YFI2 (P63/mmc)

YFI2 was built from YFBr2 (P63/mmc; itself a constructed crystal) by replacing Br by I.

Method
The geometry is from HSE06+D3 (VASP, 520 eV cutoff) under symmetry constraints. Values from r2SCAN+D3(BJ) (our DFT code) and the machine-learned potential PET-MAD-S 1.6+D3(BJ) follow a separate relaxation.

Computing times, on virtual CPUs of a shared AMD EPYC server
Method | k-points | One run
HSE06+D3 (VASP) | 3×3×1 | not given
r2SCAN+D3(BJ) (our DFT code) | 7×7×2 | 29 s on 1 CPU
B3PW91 (VASP) | 4×4×1 | not given
HSE06+BSE (VASP) | 8×8×2 | not given
PET-MAD-S 1.6+D3(BJ) | n/a | under 1 s on 1 CPU
One run is the wall time to compute the 8-atom cell from scratch, at fixed geometry with those k-points, plus any analysis of its bands, orbitals and charges, which differs between methods. Semilocal runs correct the energies, forces and stresses of HSE06+D3 (VASP) for a coarse k-mesh, and a single run's time leaves them out. The time of a method with +BSE in its name includes its semilocal bands and screening, but not the run whose gap it borrows.

Spin-orbit coupling is left out of the properties listed below, though the crystal holds I. The formation energy's elemental references include the I2 molecule. HSE06+D3 (VASP): In tests on layered crystals, this functional mostly had a layer's own lattice within 1%, but put the layers 2 to 3% too far apart. The HSE06+D3 k-mesh is coarse, which can put its gap about 0.1 eV off.

Structure
data_YFI2
_symmetry_space_group_name_H-M 'P63/mmc'
_symmetry_Int_Tables_number 194
_cell_length_a 4.074
_cell_length_b 4.074
_cell_length_c 15.954
_cell_angle_alpha 90
_cell_angle_beta 90
_cell_angle_gamma 120
loop_
_atom_site_label
_atom_site_fract_x
_atom_site_fract_y
_atom_site_fract_z
F1 0.3333 0.6667 0.25
I1 0.6667 0.3333 0.1154
Y1 0 0 0.25

Properties
Property | HSE06+D3 | r2SCAN+D3(BJ) | PET-MAD-S 1.6+D3(BJ)
Band gap (eV) | 3.61 | 3.00 | n/a
Formation energy (eV/atom) | n/a | −2.765 | −2.774
Volume per atom (Å³) | 28.67 | 28.14 | 27.97
Bulk modulus (GPa) | n/a | n/a | 29
Harmonic-mean electron mass (m_e) | n/a | 0.754 | n/a

In HSE06+D3 the gap is direct; the valence edge is mainly I p; the conduction edge is mainly Y d. Excitons were added by the Bethe-Salpeter equation (HSE06+BSE, in VASP), on r2SCAN bands moved rigidly to the gap of HSE06+D3. In tests, such excitons' binding energies lay 10 to 90% above those of published calculations. The ions are held still. In a polar crystal their screening weakens the real binding, at times severalfold if it is well under 1 eV. The equation's k-mesh and limited bands can put its refractive index 5% off, or 10% near the absorption edge. HSE06's gap is often 1 to 3 eV too narrow in a wide-gap crystal, and about 1 eV in a thin film, which puts the excitons too low by as much, and an index up to 15% too high. In HSE06+BSE, the lowest direct exciton's binding energy is 0.51 eV, the lowest bright exciton's energy is 3.10 eV and the mean refractive index at 589 nm is 2.30. The binding energy counts from the smallest direct gap, and that exciton is bright.

Stability
At 0 K, HSE06+D3 finds no imaginary vibration at the zone centre.